Relaxed structures from a DFT study of an O vacancy near the interface of SiO2 on the polar faces of GaN

They can include metastable forms and reference structures, such as a clean host or a free molecule. Learned potentials proposed many of the starting structures, and made any amorphous part.

A periodic cell (Ga79H6N75O72Si33, charge +2), relaxed in r2SCAN:
265
Lattice="11.4786 0 0 -0.4415 11.4701 0 0.483 -0.349 25.1699" pbc="T T T"
N 2.301 8.878 0.441
N 8.459 7.244 0.5
N 4.595 11.155 0.619
N 9.388 4.216 0.711
N 6.254 4.915 0.75
N 3.226 5.765 0.732
N 0.122 6.507 0.742
N 5.41 8.048 0.693
N 10.716 9.598 0.835
N 7.724 10.389 0.843
N 1.896 0.494 0.859
N 10.319 1.218 0.919
N 7.207 1.957 0.905
N 1.019 3.498 0.87
N 4.124 2.755 0.984
Ga 4.073 9.383 1.22
Ga 8.021 5.468 1.265
Ga 1.886 7.093 1.277
Ga 10.258 7.768 1.258
Ga 7.201 8.582 1.326
Ga 1.038 10.12 1.326
Ga 6.765 0.147 1.396
Ga 3.725 0.918 1.368
Ga 8.985 2.465 1.449
Ga 11.129 4.766 1.381
Ga 5.005 6.235 1.376
Ga 0.57 1.732 1.514
Ga 5.895 3.22 1.533
Ga 2.774 4.027 1.452
Ga 9.458 10.919 1.501
N 4.112 9.339 3.232
N 11.168 4.742 3.347
N 8.082 5.516 3.267
N 5.009 6.275 3.326
N 1.919 7.066 3.268
N 10.271 7.797 3.258
N 7.213 8.557 3.286
N 1.043 10.092 3.296
N 6.777 0.142 3.361
N 3.699 0.913 3.35
N 0.603 1.699 3.439
N 8.975 2.457 3.406
N 2.789 3.999 3.392
N 9.438 10.867 3.429
N 5.897 3.211 3.451
Ga 0.142 6.544 3.91
Ga 8.528 7.278 3.942
Ga 5.439 8.069 3.921
Ga 2.372 8.834 3.935
Ga 10.762 9.561 3.95
Ga 1.934 0.399 3.973
Ga 10.31 1.189 4.036
Ga 7.218 1.92 4.024
Ga 4.114 2.7 4.007
Ga 1.024 3.492 4.013
Ga 9.395 4.257 3.976
Ga 6.342 5.016 3.988
Ga 3.241 5.793 3.958
Ga 7.66 10.333 3.98
Ga 4.569 11.099 3.962
N 1.934 0.394 5.94
N 9.407 4.243 5.941
N 6.348 5.005 5.949
N 3.271 5.772 5.921
N 0.167 6.532 5.902
N 8.543 7.276 5.919
N 5.469 8.054 5.906
N 2.389 8.832 5.915
N 10.781 9.566 5.915
N 7.678 10.326 5.947
N 4.588 11.098 5.935
N 10.326 1.169 5.994
N 7.22 1.923 5.972
N 4.129 2.7 5.966
N 1.04 3.469 5.961
Ga 11.181 4.74 6.53
Ga 1.947 7.042 6.515
Ga 10.305 7.8 6.537
Ga 6.8 0.133 6.576
Ga 3.699 0.903 6.552
Ga 0.628 1.677 6.58
Ga 8.984 2.449 6.568
Ga 5.906 3.22 6.575
Ga 2.807 3.993 6.55
Ga 8.096 5.508 6.608
Ga 5.035 6.277 6.573
Ga 7.23 8.548 6.577
Ga 4.161 9.318 6.56
Ga 1.051 10.089 6.562
Ga 9.455 10.829 6.562
N 6.825 0.128 8.542
N 3.71 0.902 8.515
N 8.987 2.427 8.517
N 5.911 3.218 8.541
N 2.805 3.993 8.509
N 11.184 4.719 8.492
N 1.985 7.035 8.486
N 10.311 7.797 8.508
N 4.193 9.309 8.547
N 9.494 10.808 8.529
N 0.657 1.671 8.57
N 8.094 5.485 8.592
N 5.06 6.261 8.562
N 7.253 8.538 8.557
N 1.067 10.092 8.555
Ga 0.184 6.518 8.983
Ga 10.322 1.151 9.083
Ga 4.129 2.708 9.103
Ga 1.05 3.491 9.138
Ga 3.306 5.738 9.144
Ga 2.409 8.829 9.093
Ga 4.607 11.124 9.122
Ga 1.985 0.388 9.195
Ga 7.224 1.927 9.162
Ga 9.427 4.192 9.164
Ga 8.567 7.262 9.21
Ga 5.515 8.022 9.218
Ga 10.803 9.538 9.22
Ga 7.729 10.325 9.174
Ga 6.332 4.969 9.272
N 0.262 6.514 10.896
N 10.349 1.143 11.013
N 4.082 2.735 11.009
N 7.2 1.915 11.126
N 9.433 4.15 11.121
N 3.307 5.738 11.144
N 2.444 8.822 11.095
N 7.802 10.331 11.119
N 4.589 11.137 11.091
N 1.012 3.495 11.165
N 8.585 7.22 11.2
N 2.015 0.409 11.287
N 6.278 4.936 11.32
N 5.534 8.03 11.255
N 10.875 9.459 11.257
Ga 1.989 7.024 11.363
Ga 0.605 1.666 11.478
Ga 4.214 9.352 11.548
Ga 11.162 4.819 11.637
Ga 6.857 0.111 11.714
Ga 10.397 7.606 11.718
Ga 3.839 1.013 11.791
Ga 8.992 2.357 11.756
Ga 5.812 3.081 11.784
Ga 2.81 3.961 11.831
Ga 8.093 5.406 11.815
Ga 9.578 10.834 11.759
Ga 7.338 8.576 11.858
Ga 1.144 10.066 11.936
Ga 4.995 6.268 12.018
O 10.745 6.019 13.103
O 4.977 1.864 13.293
O 10.661 -0.18 13.431
H 2.809 3.835 13.352
O 6.093 10.973 13.372
O 8.83 1.753 13.468
O 8.311 5.166 13.597
O 1.864 9.913 13.614
O 7.546 8.788 13.672
O 4.699 6.439 13.818
Si 9.723 5.494 14.282
H 0.402 8.008 14.315
Si 9.669 0.705 14.367
Si 6.996 10.124 14.383
O 6.091 3.565 14.847
Si 1.546 8.829 14.783
Si 5.132 2.235 14.899
O 10.352 4.165 14.933
O 2.805 7.82 15.001
O 8.188 11.073 15.05
Si 3.796 6.53 15.161
O 2.873 5.176 15.28
O 9.631 6.739 15.318
O 10.488 1.538 15.493
O 3.679 2.614 15.518
O 5.957 9.919 15.643
O 1.089 3.138 15.68
O 5.884 1.09 15.837
Si 10.966 3.032 15.918
Si 2.574 3.734 15.977
O 7.263 5.884 15.957
Si 6.766 4.329 16.117
O 1.149 9.573 16.168
Si 8.436 6.945 16.377
O 8.051 8.539 16.492
O 7.97 3.383 16.631
O 4.635 6.699 16.571
Si 5.714 11.157 16.614
O 10.171 10.145 16.949
O 5.604 4.384 17.254
O 10.404 3.276 17.444
Si 8.647 9.761 17.36
Si 0.218 9.712 17.475
O 2.583 3.977 17.552
O 7.289 11.007 17.619
O 4.546 10.896 17.667
O 8.98 6.55 17.841
Si 5.174 5.838 17.868
Si 8.86 3.226 17.982
O 0.215 8.293 18.289
O 0.81 10.881 18.442
O 8.542 1.797 18.695
O 6.504 6.35 18.688
Si 2.595 4.842 18.906
O 3.985 5.686 18.942
O 8.827 9.338 18.896
O 8.391 4.362 19.04
O 1.348 5.885 18.981
Si 8.059 5.961 19.042
Si 7.727 0.496 19.136
Si 4.731 0 19.183
O 3.705 1.243 19.204
O 6.189 0.689 19.482
Si 0.852 7.354 19.478
Si 1.02 -0.141 20.005
O 2.585 3.699 20.039
O 2.173 8.087 20.058
O 3.842 10.19 20.063
Si 2.904 2.144 20.327
Si 9.196 10.135 20.273
O 10.478 11.098 20.253
O 1.458 1.375 20.364
O 8.526 6.602 20.434
O 7.947 11.168 20.355
O 11.157 7.136 20.594
Si 2.689 9.378 20.898
O 1.413 10.373 21.001
Si 9.698 7.363 21.256
O 9.362 8.956 21.334
O 3.875 2.184 21.617
O 5.286 0.067 22.347
O 3.131 8.876 22.374
Si 4.785 1.526 22.783
O 9.621 6.798 22.786
O 5.662 9.004 23.417
O 6.031 2.285 23.502
O 4.912 4.511 23.507
O 11.042 4.641 23.538
O 9.778 2.259 23.623
O 8.36 4.451 23.643
O 2.317 5.074 23.575
O 6.952 6.603 23.647
O 1.067 7.689 23.55
O 1.112 1.207 23.739
O 7.775 -0.218 23.794
O 4.249 6.949 23.813
Si 2.274 8.713 23.77
O 8.299 8.674 23.805
O 9.902 10.683 23.807
Ga 5.582 10.751 23.788
Ga 0.754 5.926 23.948
Si 8.508 7.086 23.93
O 1.71 10.244 23.857
O 3.677 1.131 23.961
Ga 6.596 4.034 23.959
Ga 10.85 0.92 24.116
Si 9.789 3.8 24.052
Si 3.767 5.414 24.102
Si 5.713 7.598 24.089
Si 8.437 10.202 24.24
Si 2.319 0.322 24.27
H 7.672 1.575 25.048
H 1.513 3.098 25.015
H 11.144 9.361 24.987
H 4.672 2.425 25.137

A periodic cell (Ga79H6N75O72Si33, charge +1, net moment 1 μB), relaxed in r2SCAN:
265
Lattice="11.4786 0 0 -0.4415 11.4701 0 0.483 -0.349 25.1699" pbc="T T T"
N 2.305 8.867 0.433
N 8.469 7.223 0.505
N 4.605 11.137 0.586
N 9.393 4.201 0.693
N 6.262 4.904 0.738
N 3.235 5.754 0.709
N 0.127 6.496 0.716
N 5.423 8.039 0.673
N 1.898 0.48 0.846
N 1.023 3.488 0.844
N 10.719 9.584 0.821
N 7.733 10.379 0.83
N 10.327 1.208 0.899
N 7.21 1.947 0.887
N 4.125 2.745 0.96
Ga 10.265 7.755 1.248
Ga 4.084 9.372 1.205
Ga 3.732 0.905 1.339
Ga 8.028 5.452 1.263
Ga 1.891 7.078 1.26
Ga 7.211 8.573 1.317
Ga 1.036 10.111 1.321
Ga 6.769 0.135 1.374
Ga 8.99 2.45 1.431
Ga 2.776 4.017 1.43
Ga 11.133 4.755 1.361
Ga 5.012 6.228 1.36
Ga 0.575 1.725 1.498
Ga 5.896 3.208 1.518
Ga 9.464 10.91 1.488
N 1.915 7.066 3.24
N 10.267 7.796 3.238
N 4.109 9.338 3.207
N 6.772 0.141 3.336
N 3.696 0.91 3.322
N 11.162 4.741 3.319
N 8.078 5.514 3.252
N 5.007 6.277 3.302
N 7.209 8.557 3.27
N 1.037 10.091 3.279
N 0.599 1.698 3.418
N 8.971 2.455 3.384
N 5.891 3.211 3.432
N 2.784 3.998 3.364
N 9.434 10.867 3.411
Ga 3.237 5.793 3.933
Ga 0.137 6.543 3.892
Ga 8.524 7.28 3.929
Ga 5.434 8.07 3.908
Ga 2.368 8.835 3.916
Ga 10.756 9.56 3.939
Ga 4.564 11.099 3.945
Ga 1.93 0.399 3.955
Ga 10.305 1.188 4.021
Ga 7.212 1.919 4.004
Ga 4.106 2.7 3.987
Ga 1.018 3.494 3.992
Ga 9.391 4.256 3.959
Ga 6.335 5.018 3.972
Ga 7.654 10.334 3.965
N 1.92 0.402 5.914
N 7.206 1.93 5.945
N 4.111 2.712 5.94
N 1.023 3.48 5.929
N 9.393 4.254 5.915
N 6.332 5.019 5.924
N 3.257 5.786 5.881
N 0.151 6.542 5.867
N 8.53 7.29 5.897
N 5.455 8.067 5.884
N 2.377 8.844 5.88
N 10.767 9.575 5.895
N 7.664 10.337 5.925
N 4.575 11.106 5.912
N 10.311 1.178 5.972
Ga 3.683 0.911 6.53
Ga 8.969 2.462 6.546
Ga 5.891 3.232 6.546
Ga 2.787 4.016 6.527
Ga 11.168 4.755 6.512
Ga 1.932 7.054 6.488
Ga 10.295 7.808 6.526
Ga 1.04 10.094 6.548
Ga 9.44 10.837 6.549
Ga 6.785 0.142 6.559
Ga 0.616 1.689 6.558
Ga 8.081 5.523 6.587
Ga 5.012 6.291 6.558
Ga 7.214 8.561 6.563
Ga 4.141 9.326 6.551
N 1.959 7.058 8.422
N 6.801 0.146 8.52
N 3.685 0.92 8.485
N 0.635 1.689 8.535
N 8.963 2.452 8.486
N 5.889 3.239 8.502
N 2.772 4.035 8.47
N 11.163 4.741 8.46
N 5.025 6.289 8.529
N 10.294 7.815 8.484
N 7.232 8.565 8.537
N 4.163 9.325 8.527
N 1.046 10.102 8.525
N 9.465 10.827 8.51
N 8.071 5.514 8.561
Ga 4.091 2.745 9.039
Ga 0.189 6.542 8.99
Ga 10.299 1.174 9.051
Ga 7.2 1.949 9.133
Ga 1.026 3.513 9.113
Ga 9.408 4.223 9.136
Ga 2.37 8.813 9.113
Ga 4.581 11.139 9.1
Ga 1.955 0.397 9.167
Ga 6.299 5.001 9.227
Ga 3.252 5.796 9.161
Ga 8.55 7.292 9.189
Ga 5.49 8.043 9.198
Ga 10.785 9.557 9.2
Ga 7.703 10.348 9.172
N 4.033 2.779 10.931
N 0.252 6.534 10.866
N 10.311 1.178 10.97
N 7.168 1.946 11.095
N 0.977 3.512 11.13
N 9.399 4.188 11.086
N 3.269 5.793 11.099
N 2.405 8.839 11.058
N 7.764 10.372 11.125
N 4.565 11.167 11.075
N 1.973 0.429 11.247
N 8.556 7.272 11.177
N 5.512 8.068 11.233
N 10.842 9.495 11.23
N 6.252 4.973 11.252
Ga 0.567 1.688 11.46
Ga 4.154 9.365 11.486
Ga 11.142 4.86 11.597
Ga 6.815 0.15 11.711
Ga 3.784 1.056 11.689
Ga 8.964 2.4 11.713
Ga 5.769 3.132 11.683
Ga 10.393 7.622 11.659
Ga 9.561 10.873 11.733
Ga 2.777 4.032 11.77
Ga 8.059 5.451 11.76
Ga 1.929 7.041 11.778
Ga 7.304 8.612 11.864
Ga 1.135 10.065 11.903
Ga 4.948 6.291 11.961
O 10.7 6.004 13.086
O 4.893 1.999 13.193
H 2.765 3.913 13.293
O 10.691 -0.074 13.375
O 8.857 1.857 13.444
O 6.058 11.122 13.419
O 8.212 5.298 13.552
O 1.8 9.968 13.615
O 7.46 8.883 13.685
O 4.782 6.381 13.795
Si 9.638 5.537 14.241
Si 9.692 0.79 14.325
Si 7.002 10.256 14.384
H 0.574 7.953 14.603
Si 4.931 2.413 14.764
Si 1.695 8.883 14.819
O 6.072 3.56 14.888
O 10.121 4.175 14.947
O 3.103 8.059 14.954
O 8.214 11.164 14.981
Si 3.895 6.642 15.12
O 3.504 2.865 15.341
O 2.785 5.436 15.294
O 9.643 6.768 15.297
O 10.528 1.597 15.463
O 5.349 1.094 15.683
O 0.964 3.414 15.662
O 5.945 10.03 15.683
Si 10.867 3.12 15.912
Si 2.458 3.976 15.919
O 7.375 5.783 16.035
Si 6.777 4.265 16.179
O 1.474 9.65 16.246
Si 5.038 11.139 16.307
Si 8.521 6.896 16.439
O 4.758 6.74 16.532
O 8.164 8.479 16.635
O 7.875 3.217 16.725
O 10.428 9.924 16.879
O 5.6 4.396 17.29
O 10.341 3.295 17.457
O 2.603 4.071 17.502
Si 0.448 9.646 17.492
Si 8.95 9.626 17.49
O 4.213 10.795 17.587
O 7.942 10.895 17.711
Si 5.247 5.889 17.851
O 9.104 6.447 17.877
Si 8.822 3.157 18.054
O 0.496 8.213 18.277
O 0.899 10.837 18.512
O 6.584 6.381 18.677
O 8.589 1.767 18.837
Si 2.701 4.852 18.898
O 4.038 5.775 18.91
Si 7.977 0.294 19.043
O 9.305 9.171 19.007
O 8.351 4.324 19.083
O 1.422 5.817 19.114
Si 8.121 5.935 19.066
Si 4.832 -0.157 19.171
O 6.371 0.323 19.165
O 3.925 1.159 19.333
Si 0.958 7.306 19.55
O 2.813 3.66 19.966
Si 1.153 -0.145 20.06
O 4.007 10.027 20.065
O 2.245 8.024 20.216
O 1.59 1.391 20.333
Si 3.052 2.118 20.343
Si 9.394 10.069 20.364
O 8.096 11.036 20.372
O 10.645 11.082 20.44
O 8.579 6.587 20.46
O 11.207 7.12 20.607
Si 2.818 9.338 20.963
O 1.631 10.431 21.037
Si 9.759 7.332 21.292
O 9.471 8.92 21.472
O 3.926 2.222 21.691
O 5.357 0.07 22.3
O 3.222 8.909 22.47
Si 4.833 1.498 22.807
O 9.668 6.741 22.817
O 5.731 8.974 23.378
O 4.933 4.483 23.493
O 11.078 4.591 23.528
O 2.34 5.059 23.548
O 1.105 7.657 23.515
O 9.789 2.235 23.608
O 6.055 2.254 23.561
O 8.377 4.422 23.622
O 6.984 6.574 23.643
O 1.137 1.199 23.718
O 7.8 -0.241 23.776
O 4.289 6.923 23.794
O 8.334 8.644 23.82
Si 2.278 8.702 23.797
Ga 5.611 10.716 23.753
O 9.925 10.664 23.803
Ga 0.771 5.9 23.928
Si 8.539 7.057 23.937
O 1.647 10.21 23.866
O 3.716 1.029 23.95
Si 9.805 3.774 24.038
Ga 6.617 4.024 23.961
Ga 10.87 0.904 24.097
Si 3.79 5.396 24.081
Si 5.747 7.577 24.072
Si 8.459 10.181 24.229
Si 2.32 0.286 24.259
H 7.668 1.568 25.03
H 1.513 3.086 24.99
H 11.148 9.355 24.974
H 4.691 2.425 25.116

A periodic cell (Ga79H6N75O72Si33, charge +1, net moment 1 μB), relaxed in r2SCAN:
265
Lattice="11.4786 0 0 -0.4415 11.4701 0 0.483 -0.349 25.1699" pbc="T T T"
N 2.301 8.878 0.432
N 8.459 7.244 0.492
N 4.595 11.155 0.614
N 9.388 4.215 0.701
N 6.255 4.912 0.741
N 3.227 5.762 0.721
N 0.122 6.505 0.733
N 5.411 8.047 0.685
N 10.715 9.598 0.827
N 7.723 10.39 0.836
N 1.896 0.494 0.852
N 10.319 1.217 0.913
N 7.207 1.956 0.9
N 1.019 3.495 0.86
N 4.126 2.752 0.976
Ga 4.074 9.381 1.22
Ga 8.021 5.467 1.264
Ga 1.887 7.09 1.273
Ga 10.259 7.767 1.256
Ga 7.201 8.581 1.326
Ga 1.038 10.119 1.324
Ga 6.764 0.146 1.398
Ga 3.725 0.916 1.371
Ga 8.985 2.464 1.448
Ga 2.775 4.023 1.446
Ga 11.13 4.763 1.377
Ga 5.006 6.233 1.372
Ga 0.57 1.731 1.513
Ga 5.895 3.219 1.532
Ga 9.458 10.917 1.499
N 10.27 7.794 3.248
N 4.113 9.336 3.223
N 3.699 0.909 3.346
N 11.167 4.737 3.336
N 8.081 5.512 3.26
N 5.01 6.272 3.316
N 1.92 7.063 3.255
N 7.213 8.554 3.28
N 1.042 10.089 3.287
N 6.776 0.139 3.357
N 0.603 1.695 3.433
N 8.974 2.454 3.4
N 5.896 3.208 3.447
N 2.789 3.993 3.381
N 9.437 10.864 3.423
Ga 0.142 6.539 3.908
Ga 8.529 7.275 3.943
Ga 5.437 8.064 3.924
Ga 2.371 8.831 3.932
Ga 1.933 0.394 3.977
Ga 10.31 1.185 4.039
Ga 7.217 1.918 4.027
Ga 4.113 2.698 4.011
Ga 1.024 3.489 4.014
Ga 9.395 4.254 3.978
Ga 6.341 5.014 3.991
Ga 3.241 5.787 3.954
Ga 10.762 9.557 3.951
Ga 7.659 10.329 3.983
Ga 4.568 11.095 3.966
N 1.933 0.387 5.936
N 9.406 4.238 5.935
N 6.345 5.002 5.945
N 3.272 5.765 5.903
N 0.165 6.525 5.883
N 8.543 7.27 5.911
N 5.467 8.048 5.9
N 2.389 8.827 5.896
N 10.781 9.56 5.907
N 7.677 10.321 5.943
N 4.587 11.092 5.931
N 10.326 1.164 5.989
N 7.219 1.918 5.969
N 4.127 2.696 5.963
N 1.04 3.464 5.954
Ga 11.182 4.737 6.534
Ga 1.947 7.036 6.508
Ga 10.308 7.791 6.541
Ga 6.798 0.127 6.58
Ga 3.698 0.897 6.558
Ga 0.629 1.671 6.587
Ga 8.985 2.445 6.573
Ga 5.904 3.216 6.58
Ga 2.806 3.995 6.561
Ga 8.094 5.503 6.613
Ga 5.026 6.271 6.584
Ga 7.229 8.541 6.579
Ga 4.155 9.309 6.569
Ga 1.054 10.078 6.569
Ga 9.456 10.822 6.565
N 1.984 7.026 8.442
N 6.822 0.122 8.54
N 3.709 0.896 8.513
N 8.988 2.421 8.516
N 5.91 3.212 8.538
N 2.803 3.998 8.508
N 11.184 4.712 8.482
N 10.315 7.786 8.499
N 4.186 9.298 8.541
N 1.071 10.075 8.546
N 9.493 10.803 8.524
N 0.658 1.66 8.567
N 8.09 5.478 8.588
N 5.046 6.255 8.558
N 7.254 8.53 8.55
Ga 0.211 6.515 9.007
Ga 10.323 1.143 9.088
Ga 4.121 2.71 9.103
Ga 1.051 3.487 9.14
Ga 2.396 8.782 9.131
Ga 4.602 11.109 9.126
Ga 1.985 0.367 9.198
Ga 7.223 1.923 9.165
Ga 9.431 4.19 9.169
Ga 3.273 5.761 9.195
Ga 8.573 7.255 9.21
Ga 5.511 8.012 9.215
Ga 10.807 9.526 9.218
Ga 7.729 10.315 9.173
Ga 6.32 4.97 9.275
N 0.28 6.499 10.881
N 10.351 1.134 11.017
N 4.082 2.724 11.004
N 7.204 1.911 11.125
N 9.432 4.141 11.123
N 3.294 5.741 11.136
N 2.438 8.796 11.072
N 7.801 10.323 11.114
N 4.597 11.124 11.097
N 1.013 3.482 11.158
N 8.586 7.216 11.197
N 5.538 8.025 11.246
N 10.871 9.454 11.242
N 2.015 0.391 11.283
N 6.278 4.933 11.316
Ga 0.614 1.657 11.473
Ga 4.185 9.325 11.511
Ga 11.173 4.83 11.617
Ga 6.859 0.103 11.704
Ga 10.422 7.584 11.688
Ga 3.835 1.002 11.777
Ga 8.996 2.351 11.761
Ga 5.81 3.079 11.771
Ga 2.813 3.98 11.82
Ga 8.093 5.402 11.812
Ga 1.955 7.001 11.8
Ga 9.584 10.819 11.755
Ga 7.335 8.567 11.851
Ga 1.164 10.019 11.915
Ga 4.963 6.263 12.003
O 10.722 6.008 13.096
O 4.971 1.872 13.295
H 2.805 3.79 13.339
O 6.148 11.049 13.396
O 10.204 11.27 13.437
O 8.843 1.756 13.482
O 8.29 5.165 13.602
O 1.823 9.89 13.622
O 7.536 8.805 13.667
O 4.71 6.461 13.821
Si 9.709 5.491 14.272
Si 9.676 0.699 14.374
Si 7.008 10.143 14.385
H 0.383 7.992 14.493
Si 1.552 8.827 14.82
Si 5.124 2.247 14.893
O 6.086 3.576 14.853
O 10.33 4.163 14.94
O 2.841 7.867 15.091
O 8.209 11.065 15.093
Si 3.805 6.556 15.16
O 2.88 5.199 15.284
O 9.625 6.734 15.316
O 10.505 1.534 15.496
O 3.677 2.629 15.524
O 5.955 9.932 15.637
O 1.087 3.161 15.673
O 5.872 1.106 15.844
Si 10.966 3.037 15.91
Si 2.574 3.757 15.966
O 7.266 5.886 15.976
Si 6.767 4.33 16.12
O 1.206 9.64 16.197
Si 8.439 6.953 16.376
O 8.059 8.549 16.487
O 7.972 3.379 16.629
O 4.659 6.692 16.574
Si 5.705 11.169 16.605
O 10.192 10.16 16.923
O 5.618 4.376 17.273
Si 8.661 9.79 17.323
O 10.409 3.272 17.444
O 2.575 3.989 17.547
Si 0.235 9.741 17.469
O 7.278 11.023 17.614
O 4.54 10.902 17.664
O 8.983 6.569 17.846
Si 5.182 5.837 17.869
Si 8.864 3.227 17.976
O 0.225 8.315 18.28
O 0.789 10.907 18.465
O 8.543 1.802 18.699
O 6.507 6.35 18.701
Si 2.596 4.853 18.898
O 3.989 5.69 18.943
O 8.85 9.381 18.867
O 8.401 4.367 19.032
O 1.351 5.9 18.982
Si 8.063 5.964 19.038
Si 7.718 0.503 19.125
Si 4.724 0.012 19.174
O 3.694 1.253 19.198
O 6.179 0.705 19.477
Si 0.854 7.373 19.467
Si 1.01 -0.124 20.026
O 2.584 3.711 20.036
O 2.172 8.104 20.057
O 3.836 10.206 20.063
Si 2.903 2.156 20.325
Si 9.191 10.152 20.262
O 10.47 11.122 20.293
O 7.931 11.173 20.348
O 1.456 1.39 20.384
O 8.529 6.597 20.436
O 11.156 7.157 20.584
Si 2.687 9.392 20.899
O 1.411 10.387 21.013
Si 9.697 7.373 21.247
O 9.343 8.961 21.314
O 3.884 2.191 21.608
O 5.287 0.067 22.346
O 3.134 8.883 22.372
Si 4.787 1.527 22.776
O 9.626 6.81 22.779
O 5.664 9.005 23.41
O 6.032 2.285 23.496
O 4.915 4.513 23.496
O 11.04 4.645 23.527
O 1.072 7.689 23.54
O 9.783 2.261 23.611
O 8.36 4.448 23.629
O 2.319 5.077 23.563
O 6.955 6.606 23.639
O 1.111 1.205 23.731
O 7.774 -0.217 23.786
O 4.253 6.949 23.803
Si 2.276 8.714 23.768
O 8.298 8.678 23.797
O 9.899 10.685 23.798
Ga 5.58 10.751 23.79
O 3.673 1.134 23.949
Ga 0.755 5.926 23.944
Si 8.511 7.091 23.925
O 1.708 10.245 23.852
Si 9.789 3.801 24.045
Ga 6.597 4.034 23.956
Ga 10.849 0.921 24.114
Si 3.77 5.414 24.094
Si 5.716 7.599 24.084
Si 8.436 10.205 24.236
Si 2.318 0.322 24.266
H 7.671 1.572 25.043
H 1.512 3.093 25.006
H 11.144 9.361 24.979
H 4.676 2.419 25.13
